Relaxed point defects in La4TeO5 (I-4)

Each is one defect in a periodic cell, named by the atoms that it adds and removes. Nearby atoms may have rearranged, and its site needn't be the most stable one. Unless it was free, the lattice is the bulk crystal's, which may come from another functional.

La in place of one O atom (La21O24Te5, charge +3, atomic moments summing to 1 μB), loosely relaxed in r2SCAN:
50
Lattice="0 9.8604 0 -9.8604 0 0 -4.9302 4.9302 10.2869" pbc="T T T"
La -2.32 4.073 0.074
O -3.476 2.018 0.197
La -7.644 5.745 0.179
O -6.448 7.795 0.265
O -6.894 1.339 1.734
La -8.879 2.349 1.711
La -0.933 7.567 1.697
O -2.998 8.522 1.733
Te -4.952 4.911 2.117
O -1.582 3.172 2.205
La -7.001 8.851 2.244
La -2.907 10.878 2.219
O -8.457 6.681 2.333
La -9.975 4.793 3.009
O -4.951 9.851 3.121
O -1.774 6.457 3.689
O -7.975 3.399 3.816
La -5.925 2.065 3.94
La -3.95 7.768 3.884
Te -9.883 9.893 4.026
La -7.378 5.825 4.445
O -6.332 7.829 4.35
O -3.533 11.853 4.387
La -2.58 4.008 4.553
O -9.874 4.926 5.271
O -2.912 8.314 5.876
O -6.976 11.365 5.921
La -10.699 7.102 5.97
La -9.033 12.599 5.993
Te -4.987 4.917 6.342
O -8.272 6.902 6.365
La -7.06 8.983 6.358
La -12.678 10.689 6.399
O -11.499 12.802 6.408
O -4.939 9.841 7.144
O -11.847 6.422 7.927
La -4.06 7.704 8.002
La -5.833 11.969 8.026
O -7.9 13.256 7.971
Te -9.886 9.842 8.201
La -7.753 5.807 8.39
La -12.022 13.866 8.438
O -6.48 7.894 8.45
O -13.288 11.777 8.512
O -9.892 4.896 9.256
La -10.76 7.031 9.999
O -12.867 8.285 10.048
La -9.001 12.65 10.033
Te -4.935 4.967 10.068
O -6.866 11.416 10.083

La in place of one O atom (La21O24Te5, charge +5), loosely relaxed in r2SCAN:
50
Lattice="0 9.8604 0 -9.8604 0 0 -4.9302 4.9302 10.2869" pbc="T T T"
La -2.389 4.044 0.061
La -7.523 5.786 0.081
O -3.519 2.012 0.217
O -6.385 7.817 0.226
O -6.906 1.309 1.745
La -8.974 2.169 1.743
La -0.913 7.69 1.734
O -2.99 8.539 1.735
Te -4.948 4.914 2.127
O -1.436 3.218 2.172
O -8.468 6.589 2.199
La -6.944 8.842 2.232
La -2.942 10.882 2.23
La -9.911 4.922 2.991
O -4.952 9.854 3.139
O -8.148 3.4 3.706
O -11.617 6.467 3.689
La -5.945 2.079 3.926
La -3.945 7.765 3.916
Te -9.869 9.85 4.082
O -6.351 7.815 4.337
O -3.544 11.884 4.354
La -2.585 4.014 4.547
La -7.323 5.82 4.495
O -9.925 4.9 5.211
O -2.909 8.298 5.896
O -6.988 11.391 5.891
La -10.716 7.092 6.007
La -9.045 12.597 6.018
Te -4.967 4.916 6.34
O -8.274 6.867 6.35
La -7.084 8.999 6.343
La -12.678 10.685 6.36
O -11.492 12.799 6.373
O -4.953 9.84 7.116
O -11.875 6.476 8.008
La -4.107 7.731 8.031
La -5.791 11.948 8.035
O -7.884 13.205 8.02
Te -9.879 9.854 8.217
La -12.007 4.03 8.403
La -7.753 5.8 8.393
O -6.525 7.912 8.454
O -13.244 11.774 8.471
O -9.882 4.911 9.243
Te -4.945 4.927 9.989
La -10.791 7.028 10.04
La -8.978 12.673 10.038
O -13.166 8.394 10.218
O -6.546 11.275 10.232

La in place of one O atom (La21O24Te5, charge -1), loosely relaxed in r2SCAN:
50
Lattice="0 9.8604 0 -9.8604 0 0 -4.9302 4.9302 10.2869" pbc="T T T"
O -3.448 1.949 0.169
La -2.216 3.993 0.18
La -7.665 5.798 0.246
O -6.454 7.896 0.252
O -6.794 1.407 1.75
La -0.947 7.663 1.737
O -3.145 8.446 1.699
La -8.804 2.585 1.838
Te -4.956 4.895 2.099
O -1.85 2.957 2.342
O -8.408 6.951 2.303
La -7.028 8.907 2.267
La -2.939 10.81 2.259
La -10.207 4.89 2.512
O -4.959 9.822 3.224
O -1.866 6.566 3.735
La -4.016 7.706 3.921
La -5.857 2.049 4.035
O -7.777 3.33 4.013
Te -9.862 9.927 4.072
La -7.59 5.764 4.274
O -6.39 7.804 4.364
La -2.415 3.939 4.464
O -3.496 11.762 4.511
O -9.828 4.957 5.012
La -10.739 7.026 5.894
O -2.932 8.324 5.897
La -8.986 12.637 5.942
O -6.956 11.286 5.994
Te -4.981 4.918 6.246
O -8.349 6.858 6.387
La -7.073 8.91 6.355
O -11.386 12.801 6.45
La -12.628 10.675 6.45
O -4.916 9.821 7.185
O -11.872 6.412 7.93
O -7.853 13.246 7.969
La -4.062 7.741 8.091
La -5.821 11.894 8.105
Te -9.836 9.804 8.184
La -12.042 4.037 8.421
La -7.733 5.778 8.368
O -6.489 7.856 8.41
O -13.278 11.827 8.478
O -9.882 4.888 9.149
La -10.739 7.051 9.998
O -12.687 8.371 9.981
La -9.032 12.596 9.998
O -6.981 11.384 10.071
Te -4.898 5.092 10.152

La in place of one O atom (La21O24Te5, charge -3), loosely relaxed in r2SCAN:
50
Lattice="0 9.8604 0 -9.8604 0 0 -4.9302 4.9302 10.2869" pbc="T T T"
O -3.464 1.888 0.207
La -2.259 4.051 0.202
La -7.666 5.801 0.222
O -6.459 7.931 0.214
La -1.034 7.447 1.707
O -3.184 8.418 1.714
O -6.771 1.404 1.754
La -8.832 2.555 1.811
Te -4.97 4.912 2.096
O -1.708 2.95 2.334
O -8.307 6.914 2.318
La -7.037 8.882 2.26
La -2.861 10.816 2.259
La -9.975 4.928 2.58
O -4.944 9.834 3.241
O -1.967 6.509 3.877
La -4.015 7.724 3.944
La -5.844 2.065 4.01
O -7.781 3.338 4.02
Te -9.848 9.863 4.056
La -7.591 5.778 4.332
La -2.357 4.001 4.384
O -6.396 7.833 4.391
O -3.485 11.807 4.446
O -9.843 4.947 5.17
La -10.756 7.027 5.929
O -2.945 8.353 5.934
La -9.004 12.635 5.935
O -6.944 11.291 5.987
Te -4.923 4.921 6.233
O -8.356 6.91 6.418
La -7.071 8.93 6.37
La -12.654 10.712 6.401
O -11.389 12.767 6.422
O -4.929 9.833 7.2
O -7.845 13.286 7.91
O -11.92 6.419 7.958
La -4.075 7.766 8.117
La -5.819 11.918 8.108
Te -9.891 9.805 8.172
La -12.055 4.055 8.372
La -7.721 5.789 8.377
O -6.493 7.862 8.417
O -13.269 11.848 8.424
O -9.89 4.914 9.068
O -7.139 11.32 9.906
La -10.744 7.036 10.016
O -12.669 8.372 9.976
La -9.035 12.644 9.977
Te -4.933 4.994 10.206

La in place of one O atom (La21O24Te5, charge +2, atomic moments summing to 0.4 μB), loosely relaxed in r2SCAN:
50
Lattice="0 9.8604 0 -9.8604 0 0 -4.9302 4.9302 10.2869" pbc="T T T"
La -2.33 4.061 0.036
O -3.487 2 0.169
La -7.65 5.732 0.206
O -6.445 7.808 0.275
La -0.92 7.545 1.719
O -2.998 8.519 1.729
O -6.887 1.365 1.76
La -8.877 2.411 1.778
O -1.681 3.196 2.123
Te -4.949 4.911 2.104
La -2.9 10.881 2.207
O -8.452 6.736 2.307
La -7.015 8.867 2.251
La -10.041 4.759 2.986
O -4.944 9.851 3.121
O -1.8 6.469 3.712
O -7.881 3.423 3.882
La -3.954 7.76 3.883
La -5.892 2.076 3.96
Te -9.892 9.893 4.032
O -6.335 7.829 4.34
La -7.416 5.812 4.4
O -3.496 11.827 4.396
La -2.508 3.989 4.56
O -9.858 4.948 5.26
O -2.921 8.321 5.884
O -6.966 11.344 5.928
La -9.033 12.597 5.947
La -10.703 7.104 5.967
Te -4.982 4.902 6.308
La -7.054 8.969 6.345
O -8.284 6.907 6.359
La -12.672 10.688 6.419
O -11.476 12.794 6.457
O -4.939 9.838 7.161
O -11.849 6.414 7.923
La -4.06 7.7 8.02
La -5.837 11.965 8.035
O -7.9 13.249 7.97
Te -9.881 9.835 8.195
La -7.763 5.793 8.366
O -6.48 7.864 8.417
O -13.3 11.783 8.523
La -12.034 13.86 8.455
O -9.898 4.886 9.251
La -10.773 7.029 10.006
O -12.835 8.293 10.026
La -9.003 12.646 10.033
Te -4.943 5.001 10.102
O -6.874 11.413 10.09

La in place of one O atom (La21O24Te5, charge +4, atomic moments summing to 0.5 μB), relaxed in r2SCAN:
50
Lattice="0 9.8604 0 -9.8604 0 0 -4.9302 4.9302 10.2869" pbc="T T T"
La -2.303 4.037 0.082
La -7.592 5.736 0.125
O -3.461 2.006 0.206
O -6.415 7.789 0.262
O -6.896 1.339 1.724
La -8.905 2.328 1.665
La -0.923 7.695 1.718
O -2.998 8.557 1.739
Te -4.936 4.907 2.13
La -6.99 8.856 2.234
O -1.559 3.189 2.285
O -8.502 6.638 2.278
La -2.943 10.91 2.252
La -10.021 4.913 2.976
O -4.968 9.86 3.153
O -8.093 3.433 3.691
O -1.781 6.494 3.693
La -5.967 2.081 3.926
La -3.964 7.776 3.898
Te -9.883 9.925 4.037
O -6.359 7.815 4.33
O -3.567 11.876 4.409
La -7.377 5.815 4.465
La -2.612 4.002 4.597
O -9.9 4.902 5.221
O -2.916 8.304 5.888
O -6.998 11.379 5.9
La -10.7 7.102 5.981
La -9.044 12.605 6.009
Te -5.02 4.9 6.338
La -7.064 8.98 6.347
O -8.28 6.877 6.362
La -12.684 10.675 6.39
O -11.489 12.785 6.398
O -4.951 9.838 7.136
O -11.841 6.398 7.912
La -4.064 7.694 7.996
La -5.816 11.946 8.04
O -7.889 13.21 8.013
Te -9.845 9.847 8.207
La -7.739 5.79 8.397
O -6.484 7.889 8.448
La -12.004 13.862 8.436
O -13.27 11.758 8.505
O -9.877 4.871 9.254
Te -4.913 4.973 10.036
La -10.755 7.022 9.995
O -12.833 8.276 10.032
La -8.986 12.644 10.054
O -6.693 11.359 10.21

La in place of one O atom (La21O24Te5, charge -2, atomic moments summing to 0.6 μB), loosely relaxed in r2SCAN:
50
Lattice="0 9.8604 0 -9.8604 0 0 -4.9302 4.9302 10.2869" pbc="T T T"
O -3.45 1.928 0.207
La -2.237 4.067 0.201
La -7.679 5.786 0.224
O -6.474 7.909 0.222
O -6.785 1.391 1.742
La -1.001 7.479 1.704
O -3.157 8.418 1.699
La -8.843 2.513 1.821
Te -4.961 4.905 2.1
O -1.757 2.962 2.332
O -8.325 6.917 2.303
La -7.021 8.886 2.263
La -2.884 10.807 2.255
La -10.009 4.893 2.593
O -4.943 9.829 3.217
O -1.91 6.519 3.834
La -4.008 7.707 3.929
La -5.856 2.066 4.002
O -7.788 3.351 4.014
Te -9.856 9.873 4.058
La -7.567 5.78 4.325
La -2.374 3.975 4.418
O -6.384 7.827 4.389
O -3.494 11.791 4.463
O -9.853 4.939 5.171
La -10.741 7.04 5.924
O -2.945 8.34 5.911
La -9.005 12.633 5.936
O -6.939 11.302 5.975
Te -4.937 4.929 6.246
O -8.338 6.897 6.4
La -7.072 8.935 6.376
La -12.645 10.696 6.423
O -11.407 12.781 6.436
O -4.924 9.832 7.188
O -11.895 6.424 7.949
O -7.859 13.289 7.928
La -4.075 7.759 8.107
La -5.823 11.918 8.096
Te -9.875 9.81 8.167
La -12.052 4.046 8.393
La -7.734 5.801 8.377
O -6.494 7.87 8.424
O -13.274 11.841 8.439
O -9.892 4.917 9.127
O -7.104 11.372 9.938
La -10.737 7.06 10.009
O -12.692 8.354 9.985
La -9.051 12.627 9.974
Te -4.94 5.011 10.169

La in place of one Te atom (La21O25Te4, charge +1, atomic moments summing to 1.9 μB), loosely relaxed in r2SCAN:
50
Lattice="0 9.8604 0 -9.8604 0 0 -4.9302 4.9302 10.2869" pbc="T T T"
O -3.433 2.009 0.239
La -2.132 4.002 0.153
La -7.724 5.849 0.156
O -6.434 7.851 0.237
O -9.86 4.932 0.941
O -6.996 1.465 1.774
O -2.865 8.388 1.78
La -8.957 2.939 1.919
La -10.764 6.934 1.912
Te -4.938 4.925 2.104
La -6.993 8.911 2.249
La -2.857 10.81 2.245
O -1.543 3.031 2.326
O -8.318 6.834 2.324
O -4.928 9.857 3.059
Te -9.848 9.857 3.73
La -5.858 2.099 3.906
O -7.832 3.421 3.916
O -2.028 6.422 3.91
La -3.998 7.752 3.906
La -2.177 4.048 4.324
La -7.678 5.811 4.321
O -6.371 7.844 4.39
O -3.488 11.873 4.387
O -9.853 4.932 5.167
La -10.733 7.128 5.938
O -2.913 8.436 5.874
O -6.932 11.294 5.889
La -8.977 12.592 5.945
O -8.352 6.978 6.359
La -7.011 8.922 6.368
La -12.707 10.797 6.364
O -11.355 12.737 6.353
Te -4.922 4.932 6.503
O -4.933 9.853 7.264
O -11.742 6.476 7.938
O -7.968 13.243 7.95
La -3.957 7.783 8.019
La -5.889 11.934 8.034
Te -9.85 9.865 8.152
La -11.829 4.036 8.335
La -7.883 5.813 8.34
O -6.356 7.717 8.528
O -13.345 11.976 8.515
O -9.861 4.928 9.355
O -12.773 8.365 10.034
O -6.952 11.347 10.042
La -10.765 7.083 10.119
La -8.955 12.635 10.119
La -4.919 4.928 10.201

La in place of one Te atom (La21O25Te4, charge -1, atomic moments summing to 2 μB), loosely relaxed in r2SCAN:
50
Lattice="0 9.8604 0 -9.8604 0 0 -4.9302 4.9302 10.2869" pbc="T T T"
O -3.545 2.11 0.247
La -2.173 4.054 0.172
La -7.699 5.833 0.182
O -6.37 7.828 0.247
O -9.839 4.879 0.949
O -2.562 8.492 1.733
La -9.002 2.765 1.845
O -6.932 1.519 1.871
La -10.67 6.87 1.983
Te -4.93 4.957 2.2
La -7.094 8.93 2.184
La -2.822 10.849 2.205
O -1.548 3.043 2.368
O -8.294 6.819 2.38
O -4.889 9.786 2.893
La -5.865 2.093 3.911
O -7.842 3.41 3.9
O -2.074 6.403 3.927
La -3.999 7.802 3.913
Te -9.852 9.883 4.082
La -7.651 5.791 4.332
La -2.196 4.028 4.355
O -6.359 7.856 4.368
O -3.493 11.833 4.392
O -9.854 4.932 5.101
O -2.923 8.353 5.892
O -6.959 11.349 5.902
La -10.776 7.055 5.97
La -8.96 12.677 5.99
O -8.389 6.949 6.346
La -7.116 8.957 6.298
La -12.587 10.729 6.339
O -11.349 12.793 6.386
Te -4.968 4.884 6.569
O -4.929 9.828 7.039
O -11.844 6.456 7.936
La -5.817 11.802 7.996
O -7.844 13.294 8.002
La -4.032 7.771 8.061
Te -9.84 9.884 8.271
La -7.849 5.917 8.397
O -6.516 8.001 8.421
O -13.224 11.722 8.403
La -11.969 13.861 8.439
O -9.913 4.932 9.233
O -12.769 8.383 10.026
La -10.838 7.036 10.111
O -6.887 11.379 10.054
La -8.873 12.762 10.124
La -5.656 14.413 10.097

La in place of one Te atom (La21O25Te4, charge -3, atomic moments summing to 1 μB), relaxed in r2SCAN:
50
Lattice="0 9.8604 0 -9.8604 0 0 -4.9302 4.9302 10.2869" pbc="T T T"
La -2.057 3.924 0.167
La -7.745 5.892 0.178
O -3.523 2.07 0.287
O -6.364 7.793 0.288
O -9.839 4.947 1
La -8.912 2.867 1.836
La -0.916 7.055 1.823
O -6.812 1.609 1.924
O -3.028 8.269 1.9
Te -4.94 4.932 2.143
La -7.012 8.966 2.19
La -2.868 10.781 2.185
O -1.549 3.03 2.372
O -8.327 6.881 2.375
O -4.925 9.848 3.136
Te -9.868 9.885 3.754
O -7.867 3.405 3.935
O -1.98 6.419 3.887
La -4.03 7.714 3.942
La -5.823 2.142 3.97
La -2.146 4.055 4.324
La -7.702 5.818 4.314
O -6.411 7.859 4.381
O -3.449 11.881 4.376
O -9.84 4.939 5.188
La -10.705 7.122 5.92
O -2.863 8.432 5.86
O -6.949 11.301 5.91
La -9.003 12.58 5.94
O -8.345 6.981 6.34
La -12.67 10.77 6.345
Te -4.957 4.934 6.418
La -7.001 8.932 6.381
O -11.362 12.76 6.36
O -4.937 9.821 7.221
O -11.719 6.474 7.876
O -8.019 13.213 7.906
La -3.924 7.757 8.061
Te -9.828 9.841 8.144
La -5.875 11.991 8.1
La -11.984 4.056 8.444
La -7.883 5.754 8.385
O -13.225 11.788 8.408
O -6.361 7.684 8.461
O -9.896 4.902 9.412
La -5.041 5.128 9.766
La -10.796 7.048 10.13
O -12.705 8.448 10.072
O -6.976 11.262 10.06
La -8.933 12.632 10.118

La in place of one Te atom (La21O25Te4, charge -2, atomic moments summing to 1.5 μB), loosely relaxed in r2SCAN:
50
Lattice="0 9.8604 0 -9.8604 0 0 -4.9302 4.9302 10.2869" pbc="T T T"
La -2.084 3.95 0.175
La -7.777 5.913 0.174
O -3.519 2.076 0.278
O -6.37 7.782 0.278
O -9.865 4.927 1.035
La -8.92 2.825 1.846
La -0.921 7.034 1.838
O -6.805 1.609 1.912
O -3.033 8.253 1.905
Te -4.936 4.921 2.12
La -7.01 8.961 2.182
La -2.898 10.763 2.184
O -1.546 2.979 2.336
O -8.324 6.878 2.375
O -4.931 9.849 3.148
Te -9.878 9.879 3.746
O -7.881 3.403 3.903
O -1.979 6.411 3.891
La -4.033 7.702 3.94
La -5.825 2.141 3.96
La -2.131 4.044 4.305
La -7.697 5.814 4.311
O -6.408 7.853 4.394
O -3.455 11.887 4.386
O -9.835 4.939 5.199
La -10.694 7.131 5.911
O -2.884 8.436 5.872
O -6.941 11.297 5.924
La -9.003 12.585 5.944
Te -4.933 4.938 6.394
O -8.331 6.983 6.352
La -6.988 8.915 6.383
La -12.675 10.797 6.351
O -11.358 12.763 6.355
O -4.951 9.835 7.274
O -11.679 6.495 7.878
O -8.014 13.23 7.909
La -3.89 7.777 8.039
Te -9.829 9.856 8.121
La -5.885 11.978 8.073
La -11.935 4.082 8.436
La -7.89 5.768 8.401
O -13.271 11.871 8.399
O -6.313 7.659 8.533
O -9.894 4.911 9.445
La -5.026 5.06 9.756
O -6.972 11.268 10.037
La -10.793 7.081 10.131
O -12.739 8.456 10.05
La -8.94 12.627 10.123

La in place of one Te atom (La21O25Te4, charge -4, atomic moments summing to 0.6 μB), loosely relaxed in r2SCAN:
50
Lattice="0 9.8604 0 -9.8604 0 0 -4.9302 4.9302 10.2869" pbc="T T T"
La -2.12 3.957 0.184
La -7.749 5.915 0.175
O -3.531 2.053 0.3
O -6.3 7.78 0.329
O -9.869 4.933 0.962
La -8.948 2.862 1.822
La -0.908 7.032 1.816
O -6.863 1.6 1.929
O -2.994 8.286 1.91
Te -4.935 4.913 2.157
La -7.049 8.956 2.169
La -2.81 10.771 2.182
O -1.532 3.019 2.386
O -8.333 6.838 2.397
O -4.929 9.854 3.085
O -7.861 3.405 3.93
O -2.008 6.406 3.9
La -4.033 7.726 3.944
Te -9.841 9.862 3.884
La -5.825 2.121 3.964
La -7.693 5.808 4.328
La -2.148 4.044 4.351
O -6.41 7.859 4.36
O -3.437 11.849 4.369
O -9.845 4.936 5.139
La -10.719 7.108 5.931
O -2.885 8.398 5.869
O -6.947 11.338 5.924
La -8.988 12.626 5.971
La -12.646 10.736 6.35
Te -4.944 4.904 6.383
O -8.346 6.955 6.352
La -7.039 8.975 6.354
O -11.345 12.77 6.373
O -4.92 9.825 7.143
O -11.723 6.53 7.865
O -7.95 13.254 7.909
La -4.006 7.682 8.117
La -5.834 11.968 8.126
Te -9.843 9.866 8.189
La -7.792 5.823 8.433
O -6.518 7.926 8.406
O -13.208 11.748 8.38
La -12.053 4.089 8.476
O -9.87 4.934 9.342
La -4.854 4.899 9.674
La -10.838 7.025 10.122
O -12.724 8.464 10.071
O -7.01 11.271 10.08
La -8.916 12.692 10.1
